Relaxed point defects in Mg2Si5N8 (P21)

Each is one defect in a periodic cell, named by the atoms that it adds and removes. Nearby atoms may have rearranged, and its site needn't be the most stable one. Unless it was free, the lattice is the bulk crystal's, which may come from another functional.

Mg in place of one N atom (Mg17N63Si40, charge +5), loosely relaxed in r2SCAN:
120
Lattice="-6.5922 -9.3127 -0.1521 6.5922 -9.3127 0.1521 -6.5315 0 11.0611" pbc="T T T"
Si -4.283 -7.668 -0.079
N -3.227 -13.781 -0.035
N -0.615 -3.301 -0.008
N 0.625 -17.301 0.109
N 3.395 -13.772 0.113
N 0.67 -8.034 0.095
Si 2.34 -7.684 0.064
N -1.078 -15.399 0.832
Mg 0.034 -10.696 0.933
N -1.024 -6.131 0.881
Mg 0.07 -1.532 0.928
Si -2.591 -5.551 1.146
Si -2.655 -14.839 1.203
Mg 0.131 -13.743 1.221
N -3.77 -6.792 1.328
Si -0.367 -16.863 1.432
N -2.763 -11.412 1.377
Si -2.83 -9.675 1.443
Si -0.39 -7.668 1.409
N 3.917 -11.362 1.488
N 2.801 -6.817 1.487
Si 3.797 -9.649 1.575
Mg 0.185 -4.48 1.708
N -1.249 -9.133 1.83
N -1.282 -18.273 2.013
N -0.244 -12.236 2.6
N -2.614 -13.92 2.717
Si -2.044 -12.276 2.668
Si -4.441 -7.489 2.72
N -2.537 -4.555 2.688
Si -2.047 -2.799 2.736
N -4.013 -9.238 2.768
Si 2.056 -7.532 2.844
N -6.142 -7.213 2.795
N -0.343 -2.595 2.757
N 2.67 -9.217 2.907
N 0.394 -7.354 2.93
Mg -6.188 -9.423 3.489
N -5.348 -13.845 3.686
Mg -2.18 -17.507 3.783
Si -3.739 -14.333 4.001
Mg -0.33 -8.987 3.971
N -3.731 -16.109 4.082
Si -6.101 -12.331 4.082
N -2.449 -11.42 4.115
N -3.754 -6.746 4.122
Si -3.12 -5.228 4.099
N -2.851 -2.157 4.114
Si 0.185 -12.012 4.199
Si -3.742 -10.235 4.271
Si 2.584 -10.204 4.373
N -5.25 -10.925 4.64
Mg -6.634 -6.087 4.597
Mg 0.076 -6.109 4.643
N 0.966 -10.654 4.755
N -3.317 -18.428 5.437
N -0.46 -12.978 5.39
N -7.202 -12.564 5.38
Si -4.28 -16.954 5.542
N -3.099 -13.844 5.533
Si -2.156 -12.42 5.51
N -3.203 -9.117 5.483
N -5.857 -7.975 5.469
Si -2.268 -2.94 5.548
N 0.666 -7.918 5.638
Si -4.19 -7.689 5.552
N -3.085 -4.493 5.578
N -7.638 -6.218 6.413
Mg -6.459 -10.845 6.475
N -1.008 -6.119 6.534
Mg 0.154 -10.787 6.844
N -3.79 -16.109 6.932
Si -2.608 -14.881 6.864
N -2.53 -11.441 6.87
Si -9.323 -9.679 6.891
Si -6.887 -7.731 6.86
N -3.747 -6.794 6.944
Si -2.569 -5.554 6.921
N -2.79 -2.1 6.939
Si -2.648 -9.703 7.04
Si -0.314 -7.653 7.041
N -7.712 -9.212 7.166
Mg -6.423 -13.835 7.27
N -1.077 -9.165 7.42
Mg -6.337 -4.711 7.382
N -7.004 -12.045 8.136
N -10.471 -9.23 8.149
Si -8.709 -12.203 8.18
Si -4.393 -16.863 8.349
N -2.666 -13.908 8.325
Si -2.055 -12.266 8.314
N -0.356 -12.195 8.279
N -3.819 -9.278 8.293
Si -4.356 -7.596 8.339
N -6.087 -16.708 8.374
N -6.06 -7.454 8.351
N -2.608 -4.587 8.36
Mg -6.651 -9.23 9.261
N -5.344 -4.564 9.341
N -5.4 -13.821 9.405
Mg -0.133 -9.145 9.486
Si -3.776 -14.326 9.643
Si -6.182 -12.276 9.631
N -9.393 -11.454 9.553
Si -10.527 -10.189 9.645
N -10.368 -6.753 9.59
Si -3.741 -5.043 9.647
N -2.666 -11.461 9.701
N -3.74 -6.783 9.727
Si -6.15 -3.053 9.656
Si -3.842 -10.216 9.796
Mg -6.586 -15.544 9.987
N -5.422 -10.782 10.102
Mg -6.496 -6.253 10.064
N -5.521 -1.462 10.074
N -7.244 -12.453 10.968
Si -8.92 -12.271 10.976
N -9.977 -9.174 10.965
Si -2.222 -12.302 11.135
N -3.277 -9.155 11.089

Mg in place of one N atom (Mg17N63Si40, charge -1), loosely relaxed in r2SCAN:
120
Lattice="-6.5922 -9.3127 -0.1521 6.5922 -9.3127 0.1521 -6.5315 0 11.0611" pbc="T T T"
N -3.196 -13.889 -0.045
N -3.214 -4.571 -0.027
N 3.103 -9.281 0.094
Si 2.331 -7.746 0.06
Si 4.231 -12.381 0.16
N -1.006 -6.201 0.843
N -1.04 -15.496 0.948
Mg -0.038 -10.934 0.984
Mg -0.026 -1.581 1.004
Si -2.634 -14.935 1.238
Si -2.582 -5.646 1.192
N -2.769 -11.497 1.332
Si -0.354 -7.747 1.348
N -3.692 -6.932 1.316
Si -0.321 -17.052 1.358
Si -2.783 -9.764 1.431
N 2.808 -6.905 1.495
N 3.836 -11.524 1.625
Si 3.809 -9.787 1.607
Mg 0.184 -13.914 1.732
N -1.179 -9.239 1.715
N 5.4 -9.206 1.679
Mg 0.124 -4.552 1.671
N -2.709 -13.979 2.726
Si -2.136 -12.316 2.712
N -0.444 -12.196 2.669
Si -4.345 -7.646 2.719
N -6.031 -7.526 2.68
N -2.534 -4.783 2.699
N -0.288 -2.796 2.675
N -3.851 -9.335 2.775
Si 2.117 -7.649 2.879
N 0.438 -7.489 2.871
Si -2.003 -3.074 2.867
N 2.8 -9.293 3.012
N -5.344 -4.571 3.617
N -5.407 -13.922 3.809
Mg -6.432 -9.263 3.846
Mg -0.222 -9.198 3.869
Si -3.798 -14.404 4.047
Si -3.736 -5.082 3.973
N -3.805 -16.169 4.135
Si -6.161 -12.362 4.078
N -2.67 -11.533 4.136
N -3.736 -6.824 4.107
Mg -2.26 -17.709 4.151
Si 0.368 -12.419 4.183
Si -3.829 -10.285 4.27
Mg -6.514 -6.335 4.398
Mg -0.14 -6.168 4.549
N -5.362 -10.908 4.624
Si 2.565 -10.378 4.593
N 0.9 -10.801 4.656
Si -2.44 -2.851 5.195
N -7.309 -12.548 5.338
N -3.258 -9.196 5.508
Si -4.137 -7.701 5.538
N -3.236 -4.453 5.499
Si -4.438 -16.959 5.578
N -3.141 -13.879 5.562
N -0.584 -12.746 5.59
Si -2.25 -12.408 5.554
N -5.791 -7.992 5.559
N 0.512 -7.911 5.601
N 2.995 -9.13 5.792
Mg -6.758 -10.835 6.387
N -7.627 -6.213 6.375
N -1.063 -6.081 6.528
Mg -0.035 -10.904 6.638
Si -2.607 -14.924 6.846
Si -2.642 -5.472 6.793
N -3.851 -16.109 6.949
Si -9.406 -9.687 6.946
Si -6.895 -7.719 6.855
N -3.687 -6.835 6.946
N -2.747 -2.08 6.886
N -2.678 -11.471 6.953
Si -0.414 -7.639 7.034
Mg -6.466 -13.766 7.056
Si -2.729 -9.736 7.072
Mg -6.434 -4.581 7.2
N -7.804 -9.139 7.268
N -1.152 -9.181 7.429
Si -8.748 -12.23 8.11
N -7.041 -12.103 8.125
N -10.532 -9.267 8.242
N -2.606 -13.962 8.335
N -0.408 -12.129 8.333
Si -4.357 -7.607 8.325
N -6.054 -7.452 8.34
N -2.697 -4.584 8.303
Si -4.439 -16.89 8.36
N -6.134 -16.716 8.353
Si -2.103 -12.282 8.366
N -3.867 -9.306 8.35
N -5.337 -13.845 9.283
Mg -6.665 -9.224 9.27
N -5.368 -4.573 9.345
Mg -0.066 -9.185 9.484
Si -3.748 -14.373 9.625
Si -6.207 -12.377 9.609
N -9.372 -11.524 9.56
N -10.323 -6.797 9.561
Si -3.755 -5.077 9.624
Si -10.527 -10.264 9.697
N -3.728 -6.822 9.728
Si -6.193 -3.072 9.682
N -2.785 -11.552 9.767
Si -3.94 -10.281 9.836
Mg -6.546 -15.488 10.034
Mg -6.512 -6.258 10.017
N -5.528 -10.846 10.106
N -5.51 -1.533 10.159
N -5.842 -17.25 11.043
N -7.204 -12.686 10.981
Si -8.873 -12.389 10.967
N -9.951 -9.236 10.971
Si -10.763 -7.716 10.956
N -7.22 -3.347 11.034
N -5.871 -8.018 11.056

Mg in place of one N atom (Mg17N63Si40, charge -3), loosely relaxed in r2SCAN:
120
Lattice="-6.5922 -9.3127 -0.1521 6.5922 -9.3127 0.1521 -6.5315 0 11.0611" pbc="T T T"
N -0.734 -3.312 0.055
N 3.302 -13.855 0.182
Si 4.175 -12.338 0.279
N -1.107 -6.221 0.713
N -1.001 -15.468 0.944
Mg 0.004 -10.927 1.015
Mg -0.108 -1.537 1.048
Si -2.61 -14.914 1.225
Si -2.625 -5.66 1.233
N -2.745 -11.507 1.323
Si -0.425 -7.692 1.315
N -3.724 -6.965 1.303
Si -0.321 -17.041 1.363
Si -2.762 -9.783 1.409
N 2.758 -6.809 1.434
Si 3.718 -9.684 1.519
N 5.3 -9.105 1.587
N 3.814 -11.384 1.677
N -1.162 -9.242 1.678
Mg 0.239 -13.923 1.765
Mg -0.386 -4.408 1.964
N -5.981 -7.687 2.647
N -2.7 -13.964 2.703
Si -2.111 -12.324 2.707
N -0.419 -12.215 2.679
Si -4.317 -7.707 2.719
N -3.78 -9.381 2.779
N 2.574 -9.122 2.812
Si 1.974 -7.493 2.796
N -2.384 -4.937 2.751
N 0.297 -7.357 2.859
N -0.355 -2.509 2.863
Si -2.039 -1.986 3.379
N -5.256 -4.573 3.613
N -5.38 -13.847 3.67
Mg -2.279 -17.604 3.891
Mg -6.501 -9.372 3.861
Mg -0.201 -9.154 3.857
Si -3.626 -5.111 3.934
Si -3.804 -14.382 4.008
N -3.935 -16.123 4.088
Si -6.087 -12.333 4.119
N -2.653 -11.558 4.141
N -3.749 -6.868 4.104
Si 0.435 -12.436 4.174
Si 2.564 -10.331 4.209
Si -3.792 -10.291 4.286
Mg -6.655 -6.486 4.307
N 0.945 -10.803 4.622
Mg -0.171 -6.079 4.583
N -5.304 -10.904 4.744
Si -2.127 -3.097 5.375
N -3.12 -13.904 5.546
N -7.043 -12.786 5.493
N -3.221 -9.192 5.509
Si -4.165 -7.723 5.521
N -3.073 -4.574 5.503
N -0.54 -12.729 5.597
Si -2.217 -12.429 5.559
N 3.059 -9.203 5.599
N -5.813 -8.037 5.562
N 0.531 -7.966 5.597
Si 2.185 -7.706 5.661
Mg -6.622 -10.906 6.472
N -7.6 -6.194 6.52
Mg -0.001 -10.912 6.628
N -1.04 -6.169 6.615
Si -9.379 -9.747 6.795
Si -2.616 -5.572 6.832
N -2.698 -2.165 6.83
N -3.807 -16.187 6.902
Si -2.599 -14.95 6.852
Si -6.905 -7.743 6.856
N -3.725 -6.866 6.942
N -2.677 -11.496 6.959
Si -0.373 -7.711 7.042
Si -2.711 -9.76 7.063
Mg -6.393 -13.882 7.204
N -7.795 -9.201 7.192
Mg -6.439 -4.574 7.211
N -1.135 -9.226 7.458
Si -8.743 -12.267 8.111
N -7.045 -12.141 8.161
N -10.494 -9.332 8.151
Si -4.392 -16.945 8.327
N -6.083 -16.771 8.347
N -2.676 -13.961 8.341
N -3.865 -9.33 8.312
Si -4.379 -7.641 8.314
N -2.711 -4.61 8.295
Si -2.135 -12.296 8.399
N -0.441 -12.155 8.38
N -6.069 -7.519 8.358
N -5.362 -13.873 9.294
Mg -6.703 -9.217 9.329
N -5.38 -4.559 9.373
N -9.374 -11.543 9.54
Mg -0.09 -9.194 9.524
N -10.319 -6.821 9.547
Si -6.203 -12.381 9.636
Si -3.766 -5.072 9.627
Si -3.762 -14.385 9.659
Si -10.531 -10.287 9.655
N -3.752 -6.812 9.69
Si -6.235 -3.082 9.744
N -2.807 -11.56 9.806
Si -3.942 -10.273 9.806
Mg -6.523 -15.532 10.039
Mg -6.528 -6.241 10.017
N -5.528 -10.838 10.09
N -5.517 -1.537 10.159
N -9.949 -9.26 10.937
Si -10.774 -7.742 10.946
N -5.853 -17.269 11.029
N -9.662 -13.889 10.974
N -7.179 -12.652 11.009
Si -8.848 -12.386 10.96
N -3.451 -9.21 11.053
N -5.892 -8.002 11.07
Si -4.237 -7.695 11.09

Mg in place of one N atom (Mg17N63Si40, charge +2, atomic moments summing to 0.4 μB), loosely relaxed in r2SCAN:
120
Lattice="-6.5922 -9.3127 -0.1521 6.5922 -9.3127 0.1521 -6.5315 0 11.0611" pbc="T T T"
N -3.418 -9.189 -0.075
Si -4.26 -7.681 -0.074
N 0.662 -17.268 0.049
N -3.332 -13.814 -0.015
Si -2.433 -12.336 -0.049
N -3.131 -4.509 -0.031
N -0.565 -3.326 -0.004
N 3.168 -9.194 0.079
N 0.59 -8.03 0.062
Si 2.267 -7.719 0.087
N -1.241 -15.596 0.769
Mg -0.158 -10.846 1.005
N -1.012 -6.133 1.024
Mg 0.092 -1.544 1.005
Si -2.747 -14.915 1.195
Si -2.6 -5.603 1.267
Si -0.424 -17.021 1.352
N -2.745 -11.426 1.397
N -3.763 -6.847 1.352
Mg -0.227 -13.98 1.509
Mg 2.197 -12.829 1.538
N 3.809 -11.473 1.503
Si -2.836 -9.678 1.484
Si -0.371 -7.716 1.467
N 2.681 -6.83 1.5
Si 3.817 -9.702 1.599
Mg 0.271 -4.549 1.75
N -1.237 -9.182 1.839
N 5.442 -9.25 1.896
N -2.612 -13.958 2.703
Si -2.073 -12.268 2.748
N -0.312 -12.264 2.727
Si -4.521 -7.506 2.735
N -6.237 -7.324 2.716
N -2.846 -4.527 2.693
N -0.402 -2.817 2.729
N -3.996 -9.221 2.774
Si -2.08 -2.914 2.773
N 2.714 -9.283 2.907
Si 2.15 -7.613 2.918
N 0.456 -7.482 2.962
N -5.34 -13.867 3.718
Mg -6.62 -9.259 3.657
Si -3.737 -14.384 4.03
Mg -0.148 -9.184 3.951
N -3.75 -16.118 4.126
Si -6.164 -12.381 4.092
N -2.656 -11.452 4.138
N -4.026 -6.638 4.149
Si -3.906 -4.889 4.109
N -2.757 -2.174 4.153
Si 0.523 -12.378 4.265
Si -3.898 -10.224 4.253
Si 2.692 -10.203 4.414
Mg -6.831 -6.409 4.515
N -5.454 -10.863 4.56
Mg 0.059 -6.215 4.624
N 1.099 -10.794 4.713
N -7.203 -12.638 5.444
N -3.341 -18.486 5.539
Si -4.216 -16.998 5.547
N -3.09 -13.85 5.547
Si -2.21 -12.371 5.535
N -3.362 -9.132 5.503
N -5.965 -8.056 5.506
Si -4.303 -7.666 5.539
N -0.524 -12.772 5.566
N -3.158 -4.503 5.609
Si -2.28 -3.017 5.588
N 0.704 -7.976 5.667
N -7.627 -6.207 6.445
Mg -6.539 -10.861 6.498
N -1.034 -6.168 6.527
Mg 0.065 -10.875 6.664
Si -2.601 -14.886 6.867
N -2.662 -11.438 6.917
Si -9.35 -9.715 6.931
Si -6.942 -7.751 6.913
Si -2.61 -5.589 6.863
N -3.771 -16.126 6.955
Si -2.736 -9.697 7.041
Si -0.32 -7.69 7.021
N -3.797 -6.832 6.958
N -2.756 -2.135 6.983
Mg -6.467 -13.865 7.229
N -7.753 -9.231 7.287
Mg -6.393 -4.604 7.257
N -1.138 -9.186 7.372
Si -8.709 -12.254 8.214
N -7.003 -12.093 8.194
N -10.486 -9.258 8.203
N -2.641 -13.909 8.339
Si -2.084 -12.242 8.325
N -0.389 -12.113 8.311
Si -4.395 -16.888 8.353
N -6.095 -16.738 8.366
N -3.884 -9.312 8.351
Si -4.403 -7.62 8.359
N -6.096 -7.485 8.385
N -2.608 -4.641 8.367
Mg -6.684 -9.241 9.337
N -5.366 -4.56 9.27
N -5.361 -13.862 9.383
Mg -0.077 -9.204 9.443
Si -3.749 -14.364 9.635
N -9.393 -11.495 9.588
N -10.322 -6.782 9.586
Si -3.776 -5.074 9.627
Si -6.136 -3.042 9.643
Si -6.207 -12.381 9.695
N -2.688 -11.483 9.744
Si -10.511 -10.207 9.684
N -3.798 -6.809 9.752
Si -3.889 -10.253 9.857
Mg -6.568 -15.553 10.016
Mg -6.531 -6.246 10.061
N -5.492 -1.487 10.129
N -5.45 -10.89 10.234
N -7.304 -12.635 11.002
Si -2.141 -12.341 11.122

Mg in place of one N atom (Mg17N63Si40, charge +4, atomic moments summing to 0.4 μB), loosely relaxed in r2SCAN:
120
Lattice="-6.5922 -9.3127 -0.1521 6.5922 -9.3127 0.1521 -6.5315 0 11.0611" pbc="T T T"
Si -4.28 -7.665 -0.076
N -3.224 -13.78 -0.036
N 0.63 -17.304 0.099
N 3.395 -13.775 0.111
N 0.659 -7.993 0.081
Si 2.332 -7.67 0.06
N -1.078 -15.411 0.834
N -1.043 -6.122 0.911
Mg 0.043 -1.525 0.946
Mg 0.018 -10.745 0.954
Si -2.654 -14.836 1.205
Si -2.611 -5.53 1.187
Mg 0.132 -13.761 1.255
N -3.792 -6.778 1.332
Si -0.366 -16.882 1.422
N -2.733 -11.413 1.382
Si -2.818 -9.677 1.45
Si -0.393 -7.663 1.413
N 3.913 -11.364 1.485
N 2.799 -6.814 1.49
Si 3.79 -9.656 1.57
Mg 0.169 -4.477 1.717
N -1.23 -9.145 1.818
N -1.284 -18.29 1.988
N -0.244 -12.26 2.631
N -2.623 -13.916 2.716
Si -2.021 -12.273 2.692
Si -4.439 -7.478 2.734
N -2.602 -4.537 2.697
Si -2.059 -2.827 2.732
N -0.352 -2.64 2.746
N -3.997 -9.227 2.775
Si 2.055 -7.529 2.849
N -6.153 -7.253 2.795
N 2.693 -9.208 2.919
N 0.395 -7.372 2.932
Mg -6.185 -9.369 3.54
N -5.355 -13.858 3.699
Mg -2.167 -17.491 3.766
Mg -0.263 -9.074 3.937
Si -3.743 -14.333 4.005
N -3.716 -16.113 4.078
Si -6.111 -12.338 4.082
N -2.488 -11.426 4.114
N -3.803 -6.692 4.129
Si -3.506 -5.027 4.066
N -2.807 -2.145 4.12
Si 0.408 -12.219 4.197
Si -3.75 -10.235 4.272
Si 2.61 -10.214 4.384
N -5.272 -10.912 4.622
Mg -6.556 -6.102 4.59
Mg -0.005 -6.12 4.624
N 1.015 -10.722 4.731
N -3.297 -18.417 5.437
N -7.189 -12.565 5.398
Si -4.274 -16.949 5.539
N -3.095 -13.835 5.531
N -0.463 -12.918 5.457
Si -2.154 -12.402 5.505
N -3.217 -9.112 5.482
N -5.848 -7.991 5.479
Si -4.181 -7.669 5.541
N 0.674 -7.931 5.627
N -3.087 -4.475 5.591
Si -2.257 -2.95 5.555
N -7.626 -6.215 6.392
Mg -6.469 -10.838 6.473
N -1.001 -6.126 6.547
Mg 0.079 -10.864 6.739
N -3.781 -16.104 6.931
Si -2.595 -14.876 6.851
N -2.544 -11.434 6.877
Si -9.31 -9.675 6.896
Si -6.881 -7.725 6.858
N -3.74 -6.788 6.942
Si -2.566 -5.541 6.893
N -2.77 -2.088 6.942
Si -2.655 -9.693 7.035
Si -0.306 -7.661 7.03
Mg -6.424 -13.83 7.244
N -7.705 -9.2 7.195
N -1.074 -9.175 7.398
Mg -6.345 -4.676 7.359
N -6.997 -12.048 8.138
Si -8.702 -12.203 8.177
N -10.452 -9.227 8.161
Si -4.381 -16.866 8.348
N -2.65 -13.912 8.324
Si -2.06 -12.258 8.317
N -0.363 -12.167 8.295
N -3.819 -9.269 8.298
Si -4.353 -7.583 8.336
N -6.056 -7.431 8.349
N -6.075 -16.726 8.365
N -2.607 -4.582 8.355
Mg -6.653 -9.203 9.274
N -5.342 -4.552 9.333
N -5.387 -13.824 9.384
Mg -0.094 -9.184 9.433
Si -3.766 -14.329 9.642
Si -6.177 -12.284 9.629
N -9.371 -11.452 9.561
N -10.361 -6.755 9.59
Si -3.737 -5.037 9.64
N -2.688 -11.462 9.702
Si -10.51 -10.188 9.656
N -3.732 -6.776 9.726
Si -6.148 -3.043 9.659
Si -3.858 -10.21 9.798
Mg -6.578 -15.554 9.978
N -5.439 -10.777 10.112
Mg -6.51 -6.228 10.068
N -5.5 -1.468 10.098
N -7.23 -12.49 10.969
Si -8.905 -12.277 10.984
N -9.964 -9.167 10.973
N -7.153 -3.297 11.045
Si -2.231 -12.304 11.134
N -3.303 -9.153 11.094

Mg in place of one N atom (Mg17N63Si40, charge -2, atomic moments summing to 0.3 μB), loosely relaxed in r2SCAN:
120
Lattice="-6.5922 -9.3127 -0.1521 6.5922 -9.3127 0.1521 -6.5315 0 11.0611" pbc="T T T"
N 0.636 -8.001 0.027
N -0.739 -3.306 0.062
N 3.29 -13.852 0.187
Si 4.169 -12.339 0.277
N -1.139 -6.232 0.719
N -0.997 -15.451 0.929
Mg -0.01 -10.897 1.007
Mg -0.126 -1.517 1.05
Si -2.608 -14.899 1.209
Si -2.654 -5.664 1.239
N -2.743 -11.498 1.329
Si -0.434 -7.684 1.332
N -3.79 -6.951 1.312
Si -0.347 -17.023 1.358
Si -2.783 -9.773 1.421
N 2.78 -6.817 1.434
Si 3.68 -9.684 1.512
Mg 0.243 -13.885 1.723
N 3.831 -11.374 1.679
N -1.187 -9.223 1.713
N 5.231 -9.045 1.703
Mg -0.4 -4.401 1.959
N -2.657 -13.967 2.706
Si -2.089 -12.313 2.705
N -0.397 -12.19 2.677
N -6.063 -7.654 2.69
Si -4.379 -7.695 2.728
N -3.848 -9.379 2.777
N 2.534 -9.139 2.806
Si 1.981 -7.488 2.795
N -2.403 -4.932 2.753
N 0.306 -7.335 2.866
N -0.335 -2.49 2.876
Si -2.02 -1.977 3.393
N -5.271 -4.579 3.63
N -5.36 -13.864 3.663
Mg -2.239 -17.71 3.786
Mg -6.436 -9.451 3.838
Mg -0.174 -9.147 3.859
Si -3.635 -5.113 3.939
Si -3.778 -14.386 3.998
N -3.846 -16.142 4.064
Si -6.065 -12.354 4.128
N -2.633 -11.548 4.138
N -3.797 -6.864 4.108
Si 0.432 -12.433 4.182
Si 2.566 -10.325 4.221
Si -3.785 -10.297 4.294
Mg -6.54 -6.395 4.37
N 0.965 -10.815 4.649
Mg -0.174 -6.063 4.59
N -5.276 -10.94 4.772
Si -2.117 -3.108 5.382
Si -4.36 -17.015 5.495
N -3.116 -13.901 5.542
N -7.037 -12.813 5.487
N -3.212 -9.189 5.504
N -5.825 -8.076 5.55
Si -4.174 -7.737 5.524
N -3.079 -4.573 5.501
N -0.542 -12.739 5.598
Si -2.217 -12.426 5.56
N 3.1 -9.2 5.586
N 0.572 -7.939 5.588
N -7.588 -6.21 6.44
Mg -6.611 -10.921 6.481
Mg 0.008 -10.933 6.635
N -1.056 -6.181 6.606
Si -2.584 -14.949 6.839
Si -9.373 -9.754 6.799
Si -2.628 -5.576 6.83
N -2.694 -2.17 6.827
N -3.777 -16.194 6.901
Si -6.903 -7.758 6.853
N -3.752 -6.861 6.935
N -2.675 -11.497 6.961
Si -0.358 -7.708 7.023
Si -2.7 -9.759 7.058
Mg -6.4 -13.897 7.213
N -7.795 -9.206 7.205
Mg -6.443 -4.587 7.237
N -1.113 -9.233 7.431
Si -8.746 -12.272 8.112
N -10.502 -9.335 8.147
N -7.049 -12.151 8.158
Si -4.387 -16.943 8.32
N -6.078 -16.762 8.335
N -2.647 -13.979 8.344
N -3.859 -9.322 8.304
Si -4.387 -7.636 8.316
N -2.719 -4.614 8.294
Si -2.131 -12.299 8.399
N -0.438 -12.149 8.383
N -6.082 -7.507 8.358
N -5.359 -13.869 9.291
Mg -6.719 -9.214 9.321
N -5.393 -4.564 9.374
N -9.372 -11.537 9.539
Mg -0.065 -9.217 9.461
Si -6.205 -12.379 9.633
N -10.342 -6.823 9.555
Si -3.776 -5.069 9.626
Si -3.761 -14.386 9.659
Si -10.534 -10.286 9.659
N -3.759 -6.809 9.691
N -2.816 -11.566 9.801
Si -3.947 -10.273 9.792
Si -6.237 -3.081 9.751
Mg -6.516 -15.544 10.029
Mg -6.538 -6.241 10.037
N -5.536 -10.828 10.08
N -5.521 -1.537 10.167
N -9.953 -9.253 10.941
Si -10.799 -7.749 10.949
N -5.883 -17.312 11.038
N -9.674 -13.877 10.972
N -7.18 -12.643 11.012
Si -8.851 -12.376 10.961
N -3.444 -9.209 11.039
Si -4.238 -7.693 11.09

Mg in place of one Si atom (Mg17N64Si39, charge -2), relaxed in r2SCAN:
120
Lattice="-6.5922 -9.3127 -0.1521 6.5922 -9.3127 0.1521 -6.5315 0 11.0611" pbc="T T T"
N -3.151 -13.817 -0.073
Si -4.289 -7.701 -0.082
N -3.204 -4.524 -0.055
N -0.636 -12.593 -0.011
N 0.628 -17.308 0.057
N -1.08 -6.183 0.847
N -1.052 -15.465 0.925
Mg -0.031 -1.568 1.029
Mg 0.078 -10.854 1.078
Si -2.632 -14.86 1.217
Si -2.644 -5.586 1.209
N -2.799 -11.439 1.341
N -3.817 -6.838 1.326
Si -0.387 -17.015 1.424
Si -2.779 -9.705 1.428
Si -0.363 -7.694 1.371
N 2.764 -6.754 1.437
N 3.839 -11.439 1.48
Si 3.741 -9.693 1.58
N -1.168 -9.199 1.703
Mg 0.131 -13.871 1.789
Mg 0.129 -4.641 1.818
N 5.355 -9.177 1.94
N 2.487 -9.218 2.647
N -2.666 -13.93 2.716
Si -2.16 -12.25 2.723
N -0.471 -12.144 2.71
N -3.896 -9.262 2.725
Si -4.448 -7.589 2.736
N -2.632 -4.649 2.689
Si -2.102 -2.951 2.719
N -0.389 -2.833 2.661
Si 2.126 -7.568 2.819
N -6.151 -7.442 2.77
N 0.414 -7.351 2.877
N -5.375 -13.848 3.676
N -5.368 -4.516 3.722
Mg -6.871 -9.169 3.768
Mg 0.017 -9.193 3.861
Si -3.793 -14.377 4.004
Si -6.197 -12.355 4.043
Si -3.756 -5.027 4.016
N -3.811 -16.1 4.073
N -2.828 -11.515 4.123
N -3.794 -6.777 4.105
N -2.627 -2.27 4.121
Si -3.966 -10.224 4.206
Si 0.314 -12.354 4.253
Mg 2.62 -10.225 4.42
N -5.558 -10.78 4.51
Mg -6.587 -6.156 4.475
Mg 0.086 -6.212 4.625
N 0.795 -10.825 4.787
Si -4.15 -17.003 5.526
N -7.127 -12.682 5.466
Si -2.352 -12.387 5.531
N -3.405 -9.187 5.488
N -5.919 -7.928 5.506
Si -4.24 -7.674 5.508
Si -2.223 -3.046 5.524
N -3.084 -18.301 5.583
N -3.253 -13.85 5.572
N -0.722 -12.838 5.566
N -3.098 -4.549 5.555
N 0.751 -7.989 5.652
N -7.678 -6.199 6.409
Mg -6.551 -10.89 6.493
N -0.971 -6.177 6.541
Mg -0.086 -10.897 6.601
Si -2.648 -14.88 6.848
Si -2.552 -5.583 6.826
N -2.736 -11.437 6.933
Si -9.251 -9.67 6.907
Si -6.916 -7.693 6.89
N -3.709 -6.85 6.921
N -2.661 -2.109 6.932
N -3.861 -16.06 6.964
Si -2.776 -9.696 7.018
Si -0.293 -7.724 7.001
Mg -6.379 -13.86 7.206
Mg -6.486 -4.578 7.203
N -7.638 -9.216 7.348
N -1.182 -9.182 7.356
Si -8.671 -12.236 8.17
N -6.971 -12.104 8.186
N -10.421 -9.259 8.192
Si -4.402 -16.912 8.337
N -2.64 -13.918 8.332
Si -2.114 -12.246 8.325
N -0.416 -12.111 8.299
N -3.912 -9.272 8.314
Si -4.371 -7.564 8.321
N -2.592 -4.612 8.312
N -6.105 -16.804 8.378
N -6.059 -7.357 8.352
N -5.359 -13.856 9.329
Mg -6.602 -9.173 9.312
N -5.32 -4.514 9.301
Mg -0.118 -9.214 9.475
Si -3.758 -14.37 9.631
N -9.331 -11.49 9.57
N -10.375 -6.79 9.579
Si -3.715 -5.03 9.611
Si -6.173 -3.036 9.646
Si -6.16 -12.342 9.684
N -2.746 -11.491 9.716
Si -10.489 -10.223 9.664
N -3.72 -6.766 9.697
Si -3.883 -10.212 9.815
Mg -6.499 -6.181 10.05
Mg -6.53 -15.543 10.053
N -5.488 -1.493 10.116
N -5.45 -10.808 10.16
Si -8.84 -12.317 10.997
N -9.952 -9.188 10.959
N -3.262 -9.149 11.034
N -7.195 -3.33 10.993
Si -2.272 -12.343 11.141
N -5.849 -7.96 11.076
Si -4.171 -7.673 11.105
